Relaxed structures: PtSr on amorphous Al2O3

The learned potential PET-MAD made the oxide and the electrode by melting and quenching. DFT then relaxed the atoms toward forces of 0.1 eV/Å.

A periodic stack of oxide and electrode (Al58O87Pt17Sr17), relaxed in r2SCAN:
179
Lattice="10.5 0 0 0 10.5 0 0 0 25.4356" pbc="T T T"
Al 3.096 5.899 0.207
O 6.458 3.248 0.37
O 3.793 4.143 0.549
O 9.269 4.482 0.523
Al 0.668 0.536 0.591
O 4.258 1.272 0.647
O 6.546 5.718 0.566
Al 6.007 1.583 0.658
O 1.969 9.824 0.846
Al 3.779 10.032 0.846
Al 3.11 2.59 0.951
O 1.375 5.883 1.043
Al 1.292 7.817 1.034
Al 6.002 7.37 1.142
Al 7.572 4.416 1.178
O 9.986 8.04 1.24
O 4.294 6.748 1.424
Al 10.456 5.125 1.716
O 5.133 9.325 1.747
O 0.087 1.121 2.208
O 6.416 1.218 2.356
O 8.165 9.692 2.477
O 2.163 7.858 2.634
O 2.785 2.427 2.688
O 6.904 7.473 2.665
O 9.369 6.121 2.78
Al 6.422 9.911 2.826
O 0.584 3.92 2.881
O 7.717 3.938 2.891
Al 8.855 7.979 2.947
Al 3.593 6.822 3.062
Al 9.38 0.243 3.256
Al 1.074 2.208 3.266
Al 6.909 2.459 3.534
O 3.044 5.207 3.47
O 10.219 9.186 3.725
Al 3.621 3.568 3.848
Al 1.171 8.265 4
Al 8.527 5.199 4.075
O 8.373 1.515 4.195
Al 1.25 4.921 4.301
O 5.267 2.92 4.372
Al 6.461 7.432 4.421
O 4.479 7.468 4.522
O 6.268 9.394 4.52
O 8.316 7.627 4.708
O 0.982 1.293 4.777
O 1.163 6.665 4.805
O 6.956 5.552 4.932
O 9.997 4.726 5.034
O 2.273 3.581 5.085
O 2.007 9.21 5.174
Al 3.511 8.45 5.822
Al 8.379 1.688 6.022
Al 0.574 10.188 6.051
Al 1.862 2.098 6.187
Al 5.329 2.553 6.189
Al 6.182 9.95 6.244
O 6.597 1.245 6.279
Al 8.583 7.826 6.468
O 9.559 0.547 6.555
O 8.427 3.441 6.623
Al 7.2 4.891 6.622
Al 1.019 7.048 6.572
O 10.343 8.401 6.611
O 4.426 9.774 6.556
O 3.703 2.053 6.692
Al 10.097 4.267 6.761
O 2.704 7.389 7.008
O 7.282 8.86 7.04
O 1.794 0.456 7.136
O 5.718 4.027 7.07
O 0.732 3.011 7.181
O 8.126 6.258 7.266
O 0.524 5.64 7.465
Al 3.56 0.548 7.83
Sr 3.212 4.77 7.765
Sr 10.353 1.422 8.931
Sr 7.078 7.705 9.45
Sr 2.425 8.469 9.386
Pt 4.805 10.231 9.831
Sr 5.806 2.664 10.042
Pt 2.619 1.164 10.148
Sr 0.25 5.41 10.055
Pt 2.835 3.658 10.469
Pt 3.676 6.075 10.482
Pt 8.612 3.623 10.822
Pt 0.801 10.152 11.24
Pt 9.677 8.059 11.417
Pt 4.899 8.161 11.427
Sr 7.469 10.171 12.647
Sr 0.193 2.308 12.668
Sr 3.598 0.297 12.838
Pt 7.138 2.897 12.835
Sr 1.897 7.295 12.814
Sr 4.53 4.666 13.017
Sr 8.593 5.827 13.212
Pt 10.451 9.548 13.637
Pt 4.932 7.814 13.982
Pt 1.272 4.72 14.213
Pt 5.407 2.023 14.49
Pt 2.807 2.581 15.029
Pt 5.671 10.005 15.148
Pt 0.889 0.721 15.391
Sr 2.717 8.895 15.913
Pt 0.597 6.571 16.005
Sr 8.983 8.975 16.303
Sr 3.414 5.485 16.474
Sr 0.192 3.468 16.715
Sr 4.508 1.383 17.347
Al 0.834 0.388 17.805
O 3.733 7.704 17.813
O 2.495 10.196 18.05
Al 0.871 6.509 18.403
O 6.791 6.973 18.538
O 10.148 9.674 18.475
O 0.58 1.97 18.587
O 1.891 5.047 18.635
Al 5.106 7.231 18.769
O 6.117 2.704 19.087
O 4.635 5.361 19.057
Al 2.985 8.887 19.119
O 9.747 6.856 19.327
Al 5.894 4.316 19.747
Al 7.98 6.69 19.741
O 1.843 7.574 19.732
Al 3.083 4.643 19.835
Al 9.857 8.614 19.807
O 4.695 8.582 19.926
Al 0.855 2.647 20.148
O 2.659 2.928 20.28
O 7.569 0.449 20.463
Al 6.354 1.765 20.556
O 7.254 5.229 20.595
O 8.188 8.245 20.648
O 2.701 9.978 20.712
O 0.218 4.131 20.777
O 4.878 0.961 21.238
O 0.057 1.352 21.195
O 4.959 3.705 21.166
O 0.063 9.193 21.296
O 3.19 5.545 21.401
Al 2.364 7.094 21.375
Al 4.373 9.561 21.381
Al 8.83 1.339 21.508
Al 3.665 2.256 21.622
O 7.623 2.668 21.585
Al 7.489 9.547 21.571
Al 1.317 0.004 21.734
Al 7.481 4.352 22.188
Al 0.175 5.032 22.208
O 0.837 6.707 22.271
O 3.467 8.148 22.322
O 2.247 1.367 22.507
O 5.975 9.316 22.474
Al 4.369 4.774 22.624
O 8.479 0.044 22.73
Al 0.091 8.271 22.812
O 9.008 4.876 22.942
O 3.528 3.28 23.168
O 6.124 4.561 23.304
O 1.359 9.457 23.342
O 0.795 4.013 23.627
Al 1.955 2.649 23.694
O 9.31 7.966 23.861
Al 2.854 8.665 23.878
O 9.079 2.32 24.102
O 4.166 5.733 24.183
Al 8.469 0.773 24.332
Al 9.634 3.898 24.315
Al 6.014 9.459 24.265
O 4.264 9.458 24.637
O 6.749 0.535 24.85
Al 5.437 4.652 25.013
O 2.331 7.5 25.047
O 1.678 2.002 25.39
O 7.007 8.398 25.352
Al 8.906 8.613 25.382
O 9.594 10.368 25.357

A periodic stack of oxide and electrode (Al58O87Pt17Sr17), relaxed in r2SCAN:
179
Lattice="10.5 0 0 0 10.5 0 0 0 26.1909" pbc="T T T"
O 4.423 5.421 0.14
O 5.054 2.486 0.203
O 0.173 7.447 0.211
Al 6.233 8.721 0.344
O 6.28 10.43 0.349
O 7.222 4.21 0.431
O 0.84 1.717 0.687
Al 5.534 4.161 0.698
O 7.985 8.289 0.737
Al 1.089 3.478 0.792
Al 2.89 5.408 1.047
Al 6.097 1.361 1.219
O 0.976 9.627 1.282
O 4.921 8.283 1.395
Al 8.326 3.541 1.543
O 10.053 4.048 1.513
O 2.649 3.736 1.718
O 7.825 1.821 1.811
O 2.063 6.629 2.026
Al 0.777 7.946 1.964
Al 1.229 0.659 2.105
O 5.282 4.198 2.503
Al 8.105 7.911 2.455
O 9.655 7.066 2.582
O 5.161 1.525 2.726
O 2.761 1.083 2.784
Al 3.707 2.829 2.881
Al 9.839 5.299 2.854
Al 8.578 0.697 2.97
O 6.687 6.952 2.954
Al 5.051 7.803 3.035
O 8.183 4.581 3.051
O 10.348 0.8 3.192
O 7.988 9.506 3.281
Al 6.519 5.193 3.369
Al 4.196 0.325 3.61
O 0.752 5.165 3.838
O 4.055 6.572 3.806
O 1.268 8.158 3.848
Al 2.149 6.542 3.874
O 4.881 9.242 4.125
O 3.021 3.409 4.473
O 8.354 1.226 4.647
Al 10.354 0.986 5.013
O 3.951 1.084 5.121
O 6.372 5.354 5.115
Al 1.502 4.228 5.181
Al 7.924 9.57 5.164
O 0.068 2.76 5.261
Al 0.672 8.872 5.402
O 2.451 5.798 5.472
O 9.635 9.756 5.451
O 1.387 0.049 5.65
Al 4.219 5.966 5.606
O 7.157 8.081 5.716
O 5.775 2.659 5.774
Al 7.179 1.679 5.875
Al 4.002 2.806 5.897
Al 5.287 9.019 5.994
O 9.078 5.753 6.101
O 6.652 10.465 6.103
Al 9.511 3.949 6.202
Al 7.424 6.43 6.226
Al 2.912 0.537 6.411
O 4.66 7.419 6.442
O 7.997 3.138 6.616
Al 6.265 4.185 6.594
O 4.434 4.475 6.61
O 0.78 7.72 6.665
O 0.615 4.549 6.787
O 4.004 9.819 7.062
O 2.95 2.119 7.18
Al 0.001 6.273 7.351
O 6.805 5.54 7.601
Sr 2.792 7.923 8.189
Sr 1.743 3.573 8.824
Sr 5.015 0.274 9.171
Pt 10.362 5.896 9.71
Sr 5.973 5.722 9.826
Sr 8.904 8.492 10.487
Pt 2.475 10.027 10.699
Pt 4.576 8.376 10.87
Pt 0.971 1.772 11.067
Pt 8.47 5.544 11.592
Sr 8.333 2.353 11.655
Sr 1.952 6.935 11.726
Pt 0.447 4.266 11.799
Pt 6.326 10.142 11.901
Sr 3.707 2.357 11.964
Pt 0.22 10.04 12.132
Pt 6.641 7.383 12.258
Pt 5.998 1.397 13.85
Sr 3.804 9.503 13.759
Pt 2.208 4.23 13.974
Pt 0.845 8.595 14.127
Sr 8.221 9.586 14.142
Sr 0.579 1.69 14.2
Sr 9.766 5.795 14.228
Sr 5.538 5.087 14.271
Pt 8.082 2.527 14.835
Pt 3.727 2.327 14.877
Pt 2.302 6.61 15.015
Pt 7.912 4.541 16.407
Sr 0.971 8.536 17.04
Sr 6.025 2.206 17.078
Sr 1.402 4.39 17.128
Pt 9.471 6.401 17.466
Sr 6.932 7.63 18.404
Al 8.672 4.473 18.703
O 9.641 3.158 19.197
O 2.56 5.131 19.218
O 4.569 7.651 19.247
O 1.818 7.989 19.308
O 6.18 9.963 19.32
O 6.25 2.379 19.53
Al 3.078 6.774 19.544
O 1.563 2.39 19.916
Al 9.619 6.831 19.856
O 3.333 10.283 20.039
O 0.418 0.029 20.076
Al 4.813 9.192 20.083
Al 6.832 0.863 20.177
Al 10.288 1.929 20.208
O 8.261 5.575 20.185
O 8.822 8.382 20.198
Al 1.774 9.416 20.258
O 8.585 0.882 20.415
O 3.892 2.843 20.44
Al 2.432 3.886 20.411
Al 2.899 1.4 20.613
Al 5.549 3.401 20.825
Al 9.39 9.876 20.809
O 5.57 5.211 20.956
O 0.021 6.621 21.447
O 3.133 6.642 21.369
O 7.276 3.356 21.716
Al 7.335 5.205 21.656
O 5.079 8.567 21.748
O 6.045 0.642 21.792
O 1.61 8.892 21.939
O 10.344 2.537 21.993
Al 4.912 6.655 21.952
Al 1.613 7.138 22.1
O 2.196 1.004 22.201
O 2.236 3.956 22.22
Al 8.786 3.053 22.606
O 6.725 6.634 22.578
O 9.746 10.056 22.567
O 5.085 3.231 22.716
O 8.837 4.836 22.924
Al 6.209 1.913 23.046
Al 1.022 10.265 23.006
Al 1.473 2.438 23.059
Al 9.822 6.258 23.077
Al 5.434 9.814 23.095
Al 3.688 4.104 23.308
O 7.97 1.739 23.608
O 4.263 5.814 23.567
O 0.998 6.479 23.681
O 7.174 9.418 23.669
Al 8.606 0.057 23.859
Al 7.227 7.645 23.88
O 5.133 0.891 24.055
O 0.658 1.274 24.152
O 8.946 7.38 24.23
O 4.398 8.782 24.221
O 2.941 2.868 24.383
O 1.38 9.37 24.526
Al 4.498 6.806 25.055
Al 3.977 1.615 25.185
Al 3.006 9.17 25.18
O 6.186 7.375 25.283
Al 1.314 6.605 25.389
O 9.492 10.08 25.355
O 2.877 7.393 25.646
Al 0.833 0.29 25.651
Al 9.333 8.354 25.75
O 2.942 0.327 25.808
O 1.564 4.979 26.053

A periodic stack of oxide and electrode (Al58O87Pt17Sr17), relaxed in r2SCAN:
179
Lattice="10.5 0 0 0 10.5 0 0 0 26.3777" pbc="T T T"
O 8.12 9.39 0.07
Al 3.822 1.057 0.189
O 4.725 2.593 0.258
O 5.812 7.351 0.312
Al 2.16 5.303 0.42
Al 9.374 5.117 0.468
O 5.191 10.253 0.519
Al 4.555 8.61 0.557
Al 6.368 2.98 0.807
O 8.786 3.414 0.766
Al 9.824 9.396 0.847
O 0.517 4.871 0.945
O 7.298 1.485 0.969
O 8.361 6.34 1.006
Al 6.894 10.303 0.953
O 9.951 0.619 1.154
O 2.357 6.905 1.192
O 1.267 9.288 1.254
O 5.95 4.65 1.499
Al 6.74 6.282 1.497
Al 1.323 0.755 1.558
Al 8.953 1.94 1.864
O 3.144 1.079 1.995
O 2.683 4.38 1.996
O 4.156 8.626 2.295
Al 4.397 4.458 2.45
O 9.633 8.561 2.425
O 0.434 2.395 2.515
Al 0.982 4.101 2.513
O 6.912 9.517 2.598
Al 3.123 7.237 2.739
Al 0.801 8.917 2.989
O 4.394 6.087 3.208
O 6.997 6.923 3.191
Al 8.122 8.347 3.316
O 1.078 0.075 3.391
O 8.092 1.88 3.374
Al 5.293 9.476 3.416
Al 3.805 1.77 3.484
O 4.835 3.156 3.455
O 1.837 7.764 3.829
O 0.244 4.748 3.893
O 5.115 0.629 4.062
Al 0.802 1.621 4.125
Al 5.636 6.703 4.349
Al 6.845 1.479 4.52
O 2.389 2.412 4.483
O 5.223 8.34 4.743
O 8.858 8.682 4.885
O 10.136 1.296 5.383
O 2.611 5.63 5.468
O 7.391 0.258 5.643
Al 10.364 4.956 5.556
Al 1.847 7.193 5.607
O 6.648 2.764 5.734
Al 2.523 3.897 5.686
O 6.004 5.629 5.67
Al 9.057 10.367 5.715
O 0.152 6.687 5.992
O 8.729 4.641 6.155
Al 5.514 3.989 6.325
O 0.862 3.651 6.354
Al 9.426 7.891 6.428
O 2.216 8.635 6.536
O 3.923 3.443 6.634
Sr 4.595 9.694 6.684
Al 7.434 5.72 6.82
Al 0.168 2.087 6.944
Al 7.944 3.183 6.936
O 10.049 9.475 6.933
O 8.136 7.176 7.309
O 1.438 1.033 7.444
O 9.145 2.28 7.74
O 6.718 4.312 7.687
Al 1.284 9.73 7.726
Sr 3.146 2.296 8.754
Pt 3.419 9.914 9.406
Sr 3.295 6.981 9.783
Pt 0.893 9.351 10.097
Sr 9.99 6.613 10.345
Pt 1.662 4.416 10.384
Sr 6.304 9.811 10.515
Sr 10.385 1.931 10.902
Pt 9.263 9.367 11.538
Pt 7.939 0.966 12.347
Pt 7.475 7.652 12.272
Sr 3.645 4.037 12.545
Pt 2.047 6.756 12.501
Pt 4.779 7.469 12.467
Sr 2.651 9.874 12.498
Pt 0.446 4.604 12.847
Sr 7.835 4.609 12.862
Pt 6.093 2.258 13.532
Pt 1.394 2.26 13.68
Sr 10.01 7.862 14.092
Sr 6.097 9.897 14.381
Pt 6.522 6.831 14.553
Sr 9.32 1.755 14.885
Pt 5.426 4.43 14.93
Pt 1.478 0.049 15.168
Sr 3.421 6.86 15.209
Sr 3.599 2.219 16.038
Pt 6.641 2.287 16.129
Pt 3.612 9.633 16.414
Pt 5.75 8.148 16.69
Sr 6.921 5.29 17.317
O 9.234 5.175 18.004
Sr 1.023 10.291 18.091
Sr 6.473 0.075 18.209
O 0.035 2.171 18.919
Al 9.944 3.831 18.917
Al 9.966 6.446 18.977
O 0.537 7.832 18.991
O 3.97 3.239 19.348
O 0.596 5.062 19.566
O 8.83 10.493 19.724
O 2.563 0.52 19.891
O 8.62 7.285 19.892
O 6.474 5.343 19.965
Al 9.41 1.598 20.168
O 8.673 3.304 20.169
Al 2.986 2.15 20.309
Al 4.948 4.345 20.269
O 2.984 8.337 20.544
Al 3.909 9.955 20.497
Al 1.288 7.961 20.558
Al 8.944 8.959 20.566
Al 1.92 4.982 20.734
O 3.675 5.503 20.772
Al 7.479 4.253 21.023
Al 7.148 6.911 20.979
O 1.891 3.301 21.258
O 0.069 8.974 21.396
O 6.022 3.373 21.465
O 1.413 6.488 21.573
Al 3.822 7.131 21.577
O 5.552 7.423 21.571
O 7.608 8.682 21.691
O 3.833 1.902 21.84
O 9.67 1.554 21.952
O 7.921 5.62 22.098
Al 5.965 9.104 22.338
O 4.28 9.746 22.307
Al 5.43 2.058 22.571
O 6.764 0.898 22.873
Al 2.904 3.106 22.891
Al 10.45 2.819 23.046
O 10.345 4.601 22.986
Al 8.487 0.863 23.194
Al 0.152 8.944 23.164
O 2.556 4.845 23.283
Al 1.075 5.926 23.321
O 3.351 7.401 23.292
O 10.235 7.192 23.46
Al 8.933 5.889 23.575
O 1.513 2.195 23.658
O 4.512 3.036 23.802
O 9.17 9.788 23.784
O 1.584 9.675 23.861
Al 3.752 9.185 23.987
O 5.622 8.668 24.122
O 9.126 2.213 24.234
Al 3.428 5.969 24.407
O 5.237 5.703 24.46
O 7.843 7.144 24.464
Al 2 0.752 24.584
O 3.724 0.412 24.768
Al 6.128 7.146 24.86
Al 8.759 8.525 25.029
O 9.069 4.91 25.101
Al 4.953 3.929 25.23
O 1.686 6.391 25.156
Al 8.397 3.306 25.362
O 6.697 3.526 25.485
O 3.303 8.49 25.716
O 3.493 4.787 25.825
O 10.349 8.353 25.857
Al 1.632 7.985 26.234
O 1.912 1.168 26.286
